Relaxed surfaces of CdGeN2 (Pna21)

Miller indices refer to the conventional cell with roughly a = 5.6 Å, b = 6.9 Å, c = 5.4 Å. A slab's termination, or an adsorbate's site, needn't be the most stable one. Unless it was free, the lattice is the bulk crystal's, which may come from another functional.

A (010) slab (8 Cd, 8 Ge and 16 N atoms), relaxed in r2SCAN:
32
Lattice="5.4261 0 0 0 5.6129 0 0 0 26.8904" pbc="T T F"
N 2.267 3.376 7.11
Cd 0.118 3.354 7.407
Ge 2.802 4.936 7.736
N 4.546 5.329 7.659
N 1.832 0.312 8.925
Ge 5.405 0.401 9.134
Cd 2.722 2.338 9.067
N 4.959 2.197 9.331
N 4.953 5.001 10.651
Ge 0.007 3.2 10.84
Cd 2.697 5.192 10.921
N 1.856 3.092 11.059
N 4.564 2.56 12.345
Cd 5.411 0.466 12.589
Ge 2.717 2.467 12.569
N 2.235 0.68 12.827
N 2.235 3.486 14.063
Cd 5.411 3.273 14.301
Ge 2.717 5.274 14.321
N 4.564 5.366 14.545
N 1.856 0.286 15.832
Cd 2.697 2.386 15.969
Ge 0.007 0.394 16.05
N 4.953 2.195 16.239
N 4.959 5.003 17.559
Ge 5.405 3.207 17.756
Cd 2.722 5.144 17.823
N 1.832 3.118 17.966
Ge 2.802 2.129 19.154
N 4.546 2.522 19.231
Cd 0.118 0.547 19.483
N 2.267 0.57 19.78

A (110) slab (12 Cd, 12 Ge and 24 N atoms), relaxed in r2SCAN with the first 16 atoms held:
48
Lattice="5.4261 0 0 0 8.8883 0 0 0 26.7508" pbc="T T F"
Cd 0 3.162 11.542
N 2.252 3.107 11.844
Ge 2.73 1.308 12.003
N 4.576 1.199 12.226
N 1.863 5.981 12.64
Ge 0.017 6.222 12.579
N 4.576 4.653 13.033
Ge 2.73 4.412 13.094
N 1.863 0.546 13.447
Ge 0.017 0.437 13.671
N 4.965 7.527 13.83
Cd 2.713 7.471 14.131
Cd 0 3.585 14.817
N 2.252 3.892 14.824
N 4.965 1.398 15.202
Cd 2.713 1.704 15.209
Cd 0.11 8.423 7.305
N 2.274 8.466 7.421
N 4.581 6.537 7.829
Ge 2.845 6.862 7.984
N 1.883 2.478 8.267
Ge 0.121 2.632 8.419
N 4.58 1.103 8.554
Ge 2.717 0.907 8.665
N 1.861 5.846 9.066
Ge 0.016 5.785 9.284
N 4.949 4.002 9.448
Cd 2.722 3.904 9.777
N 2.282 0.358 10.414
Cd 0.017 0.045 10.515
N 4.972 6.738 10.807
Cd 2.728 7.086 10.971
Cd 0.001 6.748 15.971
N 2.26 6.693 16.144
Ge 2.736 4.897 16.353
N 4.582 4.764 16.511
N 1.857 0.672 16.993
Ge 0.008 0.931 17.004
N 4.567 8.238 17.408
Ge 2.711 7.974 17.503
N 1.86 4.149 17.809
Ge 5.419 4.041 18.063
N 4.956 2.253 18.172
Cd 2.796 2.206 18.315
Cd 0.109 7.105 19.14
N 2.234 7.494 19.185
N 4.969 5.018 19.539
Cd 2.862 5.444 19.473

A (120) slab (16 Cd, 16 Ge and 32 N atoms), relaxed in r2SCAN:
64
Lattice="5.4261 0 0 0 13.1726 0 0 0 24.7582" pbc="T T F"
N 1.895 11.244 7.111
N 2.242 1.75 7.303
Cd 0.14 1.405 7.57
N 1.86 7.73 7.623
Cd 0.098 4.66 7.668
N 2.245 4.736 7.776
Ge 0.313 11.194 7.796
Ge 0.143 7.948 7.86
N 4.919 9.59 8.222
Cd 2.732 13 8.168
N 4.547 6.561 8.343
Cd 2.738 9.647 8.332
Ge 2.672 3.064 8.463
Ge 2.684 6.336 8.49
N 4.908 12.623 8.566
N 4.533 3.042 8.769
N 1.824 2.888 10.155
N 2.245 6.476 10.325
Ge 5.417 2.831 10.4
N 1.828 12.513 10.438
Ge 5.418 12.751 10.394
Cd 5.425 6.147 10.502
Cd 0.009 9.531 10.564
N 2.248 9.541 10.659
N 4.923 1.198 11.147
N 4.535 11.409 11.308
Cd 2.667 1.219 11.362
Cd 2.678 4.513 11.387
Ge 2.71 7.904 11.419
Ge 2.686 11.208 11.403
N 4.918 4.24 11.535
N 4.557 7.845 11.703
N 1.844 7.682 13.055
N 2.205 11.288 13.224
Ge 5.423 7.624 13.339
Cd 5.38 1.136 13.397
Ge 5.399 4.32 13.355
Cd 5.391 11.015 13.371
N 1.822 4.119 13.45
N 2.21 1.157 13.612
N 4.961 5.987 14.099
Cd 2.722 5.997 14.194
N 4.541 3.015 14.321
Cd 2.712 9.381 14.256
Ge 2.705 2.777 14.364
N 4.958 9.051 14.433
Ge 2.704 12.697 14.359
N 4.537 12.64 14.603
N 1.82 12.486 15.99
N 2.195 2.905 16.192
Ge 5.397 9.192 16.268
Ge 5.385 12.464 16.295
Cd 0.025 5.88 16.426
N 1.834 8.967 16.416
N 2.206 5.937 16.537
Cd 0.019 2.528 16.59
Ge 2.856 7.58 16.899
Ge 3.026 4.334 16.962
N 4.958 10.792 16.982
N 4.573 7.798 17.135
Cd 2.811 10.868 17.09
Cd 2.853 0.95 17.189
N 4.955 0.605 17.455
N 4.608 4.284 17.647

A (110) slab (24 Cd, 24 Ge and 48 N atoms), relaxed in r2SCAN:
96
Lattice="5.4261 0 0 0 17.7767 0 0 0 27.8281" pbc="T T F"
N 2.237 0.312 7.122
Cd 0.166 17.536 7.226
N 4.931 15.484 7.519
Cd 2.844 16.032 7.579
Cd 0.102 2.963 8.402
Cd 0.05 12.09 8.369
N 2.25 3.046 8.523
Ge 2.677 1.222 8.628
N 2.218 12.008 8.557
N 4.534 1.109 8.913
N 4.572 10.121 8.955
Ge 2.829 10.425 9.082
Ge 5.395 15.13 9.227
N 1.829 14.881 9.344
N 1.866 5.955 9.38
Ge 2.69 4.328 9.719
N 4.555 4.606 9.653
Ge 0.136 6.081 9.656
Ge 2.709 13.36 9.788
N 4.555 13.521 9.762
N 1.824 0.541 10.19
N 1.86 9.378 10.17
Ge 5.411 0.386 10.383
Ge 0.013 9.329 10.372
N 4.957 7.53 10.566
N 4.935 16.374 10.592
Cd 2.735 7.418 10.786
Cd 2.676 16.361 10.831
N 2.255 3.894 11.513
N 2.249 12.78 11.55
Cd 0.007 3.505 11.566
Cd 5.418 12.531 11.561
N 4.925 1.377 11.918
Cd 2.683 1.67 11.894
N 4.971 10.278 11.918
Cd 2.719 10.638 12.008
Cd 5.406 15.609 12.627
Cd 0.02 6.701 12.694
N 2.264 6.662 12.899
N 2.233 15.532 12.933
Ge 2.724 4.839 13.042
Ge 2.72 13.754 13.089
N 4.575 4.745 13.274
N 4.565 13.619 13.333
N 1.832 0.636 13.711
Ge 5.415 0.87 13.653
N 1.861 9.514 13.715
Ge 0.018 9.777 13.659
N 4.574 8.209 14.113
N 4.545 17.087 14.117
Ge 2.731 7.946 14.169
Ge 2.702 16.852 14.175
N 1.852 4.104 14.495
N 1.862 12.977 14.554
Ge 0.007 3.968 14.739
Ge 0.011 12.884 14.786
N 4.946 2.19 14.895
N 4.977 11.061 14.929
Cd 2.734 11.021 15.135
Cd 2.693 2.113 15.201
Cd 0.006 7.084 15.821
N 2.258 7.444 15.91
Cd 5.396 16.052 15.934
N 2.212 16.346 15.911
N 4.962 4.942 16.278
Cd 2.705 5.192 16.267
N 4.968 13.828 16.315
Cd 2.72 14.217 16.262
Cd 5.389 1.361 16.997
Cd 0.022 10.304 17.042
N 2.222 1.349 17.236
N 2.244 10.192 17.262
Ge 2.698 17.336 17.445
Ge 2.726 8.394 17.456
N 4.537 17.182 17.638
N 4.573 8.345 17.658
Ge 5.422 4.362 18.04
N 1.842 4.202 18.067
Ge 5.403 13.395 18.109
Ge 2.849 11.642 18.172
N 1.842 13.117 18.176
N 4.579 11.768 18.448
N 4.542 2.841 18.484
Ge 2.682 2.592 18.602
Ge 0.116 7.297 18.747
N 1.858 7.602 18.873
N 1.821 16.613 18.915
Ge 5.39 16.501 19.2
N 4.931 5.714 19.271
N 4.963 14.676 19.305
Cd 2.815 14.759 19.426
Cd 2.763 5.632 19.459
Cd 0.131 1.691 20.249
N 2.218 2.239 20.309
Cd 2.879 0.186 20.602
N 4.95 17.41 20.706

A (210) slab (32 Cd, 32 Ge and 64 N atoms), relaxed in r2SCAN:
128
Lattice="5.4261 0 0 0 29.7655 0 0 0 24.8138" pbc="T T F"
N 1.887 1.704 7.03
N 4.591 0.272 7.102
Ge 2.835 0.255 7.424
Ge 0.136 1.744 7.377
N 4.58 5.948 7.756
Cd 0.078 7.983 7.891
Ge 2.847 6.231 8.032
N 2.248 7.907 8.006
N 4.504 20.485 8.242
Cd 0.018 22.433 8.232
N 4.967 26.194 8.232
N 4.954 11.865 8.343
Ge 2.755 20.679 8.434
N 2.182 22.39 8.371
Cd 2.826 26.406 8.412
Cd 0.01 28.28 8.378
Cd 2.848 12.293 8.534
N 2.25 28.729 8.529
N 4.969 2.956 8.553
N 1.864 4.868 8.661
Cd 0.205 13.854 8.843
Cd 2.742 2.883 8.934
Ge 0.022 4.769 8.877
N 2.297 14.485 8.921
N 4.857 17.516 9.029
Cd 2.707 17.083 9.052
N 1.792 19.338 9.136
Ge 5.332 19.206 9.334
N 4.585 9.069 9.55
Ge 2.733 8.882 9.563
N 1.867 10.493 9.643
Ge 5.425 10.765 9.702
N 1.824 25.027 9.811
Ge 5.395 25.324 9.775
Ge 2.695 23.394 9.861
N 4.541 23.655 9.868
Ge 2.745 29.266 10.316
Cd 0.03 1.389 10.408
N 4.587 29.103 10.425
N 2.273 1.305 10.531
N 4.962 5.197 10.608
Ge 2.71 14.521 10.715
Cd 5.423 16.383 10.766
N 4.553 14.34 10.944
Cd 2.729 5.584 10.951
Cd 5.422 7.498 10.988
N 2.256 7.778 11.035
N 4.96 19.924 11.136
N 2.205 16.249 11.195
Cd 2.678 20.105 11.207
Cd 5.397 22.127 11.323
N 2.248 22.409 11.414
N 4.959 26.224 11.4
N 4.979 11.358 11.463
N 1.853 28.166 11.473
Cd 2.714 11.247 11.645
Cd 2.7 26.077 11.65
Ge 5.423 28.006 11.679
N 1.843 13.298 11.832
N 1.847 3.866 11.998
Ge 5.424 13.089 11.967
Ge 2.711 2.252 12.138
N 4.556 2.501 12.066
Ge 0.011 4.144 12.1
Ge 2.724 17.089 12.714
N 1.843 18.732 12.748
Ge 5.424 18.981 12.675
Ge 2.711 8.145 12.846
N 4.56 17.367 12.816
N 4.557 7.935 12.982
Ge 2.71 22.993 13.135
Cd 0.001 9.987 13.168
Cd 5.413 24.922 13.164
N 4.566 22.833 13.34
N 2.266 9.875 13.351
N 2.246 24.775 13.414
N 4.961 28.59 13.399
Cd 2.684 28.872 13.491
Cd 5.391 1.129 13.607
N 4.918 4.985 13.619
N 2.247 1.309 13.678
N 4.969 13.456 13.779
Cd 2.709 13.735 13.826
N 1.84 6.893 13.87
Cd 0.016 15.649 13.863
Cd 2.71 4.851 14.048
Ge 5.423 6.712 14.099
N 2.249 16.036 14.206
N 4.986 19.928 14.283
Cd 2.743 19.844 14.406
N 1.874 21.896 14.389
Ge 0.032 21.733 14.497
N 1.828 27.344 14.946
Ge 2.682 25.675 15.038
N 4.537 25.972 15.002
Ge 5.408 27.605 14.952
Ge 2.712 10.469 15.112
N 4.58 10.74 15.171
N 1.872 12.164 15.264
Ge 0.02 12.352 15.251
Ge 2.619 2.027 15.48
N 4.505 1.896 15.677
N 2.144 3.717 15.785
Cd 5.42 4.151 15.762
N 5.01 6.748 15.893
Ge 2.736 16.465 15.937
Cd 0.029 18.351 15.88
Cd 2.918 7.379 15.971
N 4.577 16.365 16.153
Cd 0.135 8.94 16.28
N 2.256 18.278 16.261
N 4.963 22.27 16.285
Ge 0.042 0.554 16.379
Cd 2.723 22.719 16.435
Cd 0.113 24.592 16.402
N 4.895 28.609 16.443
N 2.241 9.369 16.471
N 1.791 0.749 16.571
N 2.254 24.805 16.582
Cd 2.731 28.565 16.582
N 4.961 13.327 16.807
Ge 0.134 15.003 16.782
Cd 2.791 13.25 16.923
N 1.866 15.285 17.058
Ge 2.849 19.489 17.437
Ge 0.122 20.979 17.389
N 1.878 20.962 17.712
N 4.6 19.53 17.783
